Relaxed structures: P-3m1 La2O2Se(0001) on Cmcm Ta3N5(023)

5 cells of La2O2Se(0001) on 1 of Ta3N5(023), with [11-20] along [100]; the film is strained by +4.8% and −4.9% in the plane and +0.2% along its normal. The learned potential PET-MAD placed the film on the substrate, for up to three pairs of terminations. DFT then relaxed up to 6 Å on each side of the interface, with the rest of the substrate held and the rest of the film rigid, and the same atoms of each slab alone.

The interface (30 La, 80 N, 30 O, 15 Se and 48 Ta atoms), relaxed in r2SCAN+rVV10:
203
Lattice="3.874 0 0 1.937 18.4787 0 0 0 57.6" pbc="T T F"
N 1.937 7.417 7.104
N 1.934 10.806 7.595
N 3.871 13.347 7.595
N 3.874 4.981 7.852
N 3.872 17.243 7.887
Ta 3.873 11.429 8
Ta 1.935 5.808 8.102
Ta 1.937 8.786 8.409
Ta 3.872 15.049 8.383
Ta 1.937 17.672 8.508
N 1.934 15.5 8.707
N 3.872 9.266 8.845
N 3.872 1.185 8.919
Ta 3.873 3.26 8.947
N 1.936 3.696 9.251
N 1.936 6.911 9.663
N 3.875 11.753 9.933
N 3.872 14.883 10.422
N 1.938 17.472 10.479
N 1.935 9.404 10.777
Ta 1.936 15.393 10.827
Ta 3.872 9.873 10.87
Ta 3.876 0.863 11.019
N 3.873 3.138 10.953
Ta 1.938 3.562 11.376
N 1.936 1.244 11.489
Ta 3.876 12.822 11.518
Ta 1.936 7.459 11.553
N 1.936 13.477 11.665
N 1.937 5.391 11.892
N 3.873 7.992 11.985
N 3.874 11.14 12.49
N 1.937 15.957 12.765
N 3.874 0.642 13.265
N 1.937 3.228 13.377
Ta 1.937 1.205 13.641
N 3.874 13.624 13.589
N 1.937 7.354 13.754
Ta 1.937 14.196 13.802
Ta 1.937 5.104 13.901
Ta 3.874 7.77 14.201
N 3.874 5.52 14.347
Ta 1.937 17.157 14.299
Ta 3.874 11.669 14.46
N 3.874 17.728 14.513
N 3.874 9.646 14.724
N 1.937 12.232 14.836
N 1.937 15.396 15.336
N 1.937 1.734 15.612
N 1.937 4.898 16.111
N 3.874 7.484 16.224
N 1.937 17.881 16.435
Ta 3.874 5.462 16.488
N 3.874 11.611 16.6
Ta 3.874 18.452 16.649
Ta 3.874 9.36 16.747
Ta 1.937 12.027 17.047
Ta 1.937 2.934 17.145
N 1.937 9.776 17.194
Ta 1.937 15.925 17.306
N 3.874 3.506 17.359
N 1.937 13.902 17.57
N 3.874 16.488 17.683
N 1.937 1.174 18.182
N 3.874 5.99 18.458
N 3.874 9.155 18.957
N 1.937 11.741 19.07
N 1.937 3.658 19.281
Ta 1.937 9.718 19.334
N 1.937 15.867 19.446
Ta 3.874 4.23 19.495
Ta 1.937 13.616 19.593
Ta 3.874 16.283 19.893
Ta 3.874 7.19 19.991
N 3.874 14.032 20.04
Ta 1.937 1.703 20.152
N 1.937 7.762 20.205
N 3.874 18.158 20.416
N 3.874 2.266 20.529
N 3.874 5.43 21.028
N 1.937 10.246 21.304
N 1.937 13.411 21.804
N 3.874 15.997 21.916
N 3.874 7.914 22.127
Ta 3.874 13.974 22.18
N 1.937 1.644 22.293
Ta 1.937 8.486 22.341
Ta 3.874 17.872 22.439
Ta 3.874 2.06 22.739
Ta 1.937 11.447 22.838
N 1.937 18.288 22.886
Ta 3.874 5.959 22.999
N 3.874 12.018 23.051
N 3.874 3.936 23.263
N 1.937 6.522 23.375
N 1.937 9.686 23.875
N 3.875 14.495 24.167
N 3.842 1.78 24.736
N 3.943 17.67 24.656
N 1.91 12.135 24.999
N 3.842 5.931 25.14
Ta 2.012 18.225 25.068
Ta 3.822 3.624 25.21
Ta 3.86 12.767 25.18
N 1.888 4.036 25.594
Ta 1.898 6.378 25.578
Ta 3.994 15.73 25.736
Ta 1.854 10.182 25.872
N 2.061 16.297 25.912
N 1.836 8.165 26.185
N 3.784 10.72 26.294
N 4.053 13.922 26.716
N 0.139 0.387 26.969
N 3.809 3.486 27.357
Ta 1.876 3.976 27.562
N 1.867 5.92 27.668
N 4.071 16.456 27.778
N 1.794 10.072 28.059
Ta 2.078 17.014 28.062
Ta 1.795 7.846 28.311
Ta 3.721 10.511 28.446
Ta 3.829 1.544 28.546
N 3.721 8.316 28.679
Ta 4.182 14.311 28.689
N 1.851 2.319 28.813
N 4.029 12.35 28.964
N 2.289 15.021 28.964
N 5.703 18.336 29.457
O 1.721 7.199 30.235
O 3.447 10.327 30.547
O 3.64 2.499 30.845
O 4.608 14.139 30.822
La 1.29 11.801 31.165
La 3.622 7.986 31.255
La 1.664 3.589 31.357
O 3.375 17.398 31.476
La 2.804 15.254 31.628
La 3.347 0.127 31.761
Se 3.458 5.312 33.25
Se 1.502 9.082 33.443
Se 3.257 12.671 33.457
Se 1.424 1.661 33.625
Se 5.1 16.31 33.811
La 3.332 2.869 35.628
La 1.399 6.575 35.554
La 3.337 10.271 35.575
La 5.236 13.939 35.622
La 3.268 17.631 35.659
O 3.315 0.453 36.242
O 1.378 4.149 36.242
O 3.315 7.845 36.242
O 1.378 11.541 36.242
O 3.315 15.236 36.242
O 3.312 2.827 38.01
O 1.375 6.523 38.01
O 3.312 10.219 38.01
O 5.249 13.915 38.01
O 3.312 17.61 38.01
La 3.314 0.409 38.643
La 1.377 4.105 38.643
La 3.314 7.801 38.643
La 1.377 11.497 38.643
La 3.314 15.192 38.643
Se 1.377 1.643 40.709
Se 3.314 5.338 40.709
Se 1.377 9.034 40.709
Se 3.314 12.73 40.709
Se 5.251 16.426 40.709
La 3.314 2.872 42.779
La 1.377 6.568 42.779
La 3.314 10.264 42.779
La 5.251 13.959 42.779
La 3.314 17.655 42.779
O 3.315 0.453 43.411
O 1.378 4.149 43.411
O 3.315 7.845 43.411
O 1.378 11.541 43.411
O 3.315 15.236 43.411
O 3.312 2.827 45.179
O 1.375 6.523 45.179
O 3.312 10.219 45.179
O 5.249 13.915 45.179
O 3.312 17.61 45.179
La 3.314 0.409 45.812
La 1.377 4.105 45.812
La 3.314 7.801 45.812
La 1.377 11.497 45.812
La 3.314 15.192 45.812
Se 1.377 1.664 47.888
Se 3.314 5.36 47.888
Se 1.377 9.055 47.888
Se 3.314 12.751 47.888
Se 5.251 16.447 47.888
La 3.316 2.923 49.972
La 1.379 6.619 49.972
La 3.316 10.315 49.972
La 5.253 14.01 49.972
La 3.316 17.706 49.972
O 3.317 0.419 50.525
O 1.38 4.115 50.525
O 3.317 7.811 50.525
O 1.38 11.507 50.525
O 3.317 15.202 50.525

The strained slab of P-3m1 La2O2Se(0001) alone (30 La, 30 O and 15 Se atoms), relaxed in r2SCAN+rVV10:
75
Lattice="3.874 0 0 1.937 18.4787 0 0 0 33.6" pbc="T T F"
O 3.318 2.813 6.997
O 1.381 6.509 6.997
O 3.318 10.205 6.997
O 5.255 13.9 6.998
O 3.318 17.596 6.998
La 3.317 0.312 7.564
La 1.38 4.008 7.564
La 3.317 7.704 7.564
La 1.38 11.4 7.564
La 3.317 15.095 7.564
Se 1.38 1.581 9.627
Se 3.317 5.277 9.627
Se 1.38 8.973 9.627
Se 3.317 12.668 9.627
Se 5.254 16.364 9.627
La 3.315 2.838 11.694
La 1.379 6.533 11.694
La 3.317 10.229 11.694
La 5.253 13.925 11.694
La 3.316 17.621 11.694
O 3.317 0.426 12.329
O 1.38 4.122 12.329
O 3.317 7.817 12.329
O 1.38 11.513 12.329
O 3.317 15.209 12.329
O 3.314 2.8 14.097
O 1.377 6.496 14.097
O 3.314 10.191 14.097
O 5.251 13.887 14.097
O 3.314 17.583 14.097
La 3.316 0.382 14.73
La 1.379 4.078 14.73
La 3.316 7.773 14.73
La 1.379 11.469 14.73
La 3.316 15.165 14.73
Se 1.379 1.615 16.796
Se 3.316 5.311 16.796
Se 1.379 9.007 16.796
Se 3.316 12.702 16.796
Se 5.253 16.398 16.796
La 3.316 2.845 18.865
La 1.379 6.54 18.865
La 3.316 10.236 18.865
La 5.253 13.932 18.865
La 3.316 17.628 18.865
O 3.317 0.426 19.498
O 1.38 4.122 19.498
O 3.317 7.817 19.498
O 1.38 11.513 19.498
O 3.317 15.209 19.498
O 3.314 2.8 21.266
O 1.377 6.496 21.266
O 3.314 10.191 21.266
O 5.251 13.887 21.266
O 3.314 17.583 21.266
La 3.316 0.382 21.899
La 1.379 4.078 21.899
La 3.316 7.773 21.899
La 1.379 11.469 21.899
La 3.316 15.165 21.899
Se 1.379 1.636 23.975
Se 3.316 5.332 23.975
Se 1.379 9.028 23.975
Se 3.316 12.723 23.975
Se 5.253 16.419 23.975
La 3.318 2.896 26.059
La 1.381 6.591 26.059
La 3.318 10.287 26.059
La 5.255 13.983 26.059
La 3.318 17.678 26.059
O 3.319 0.392 26.611
O 1.382 4.088 26.611
O 3.319 7.783 26.611
O 1.382 11.479 26.611
O 3.319 15.175 26.611
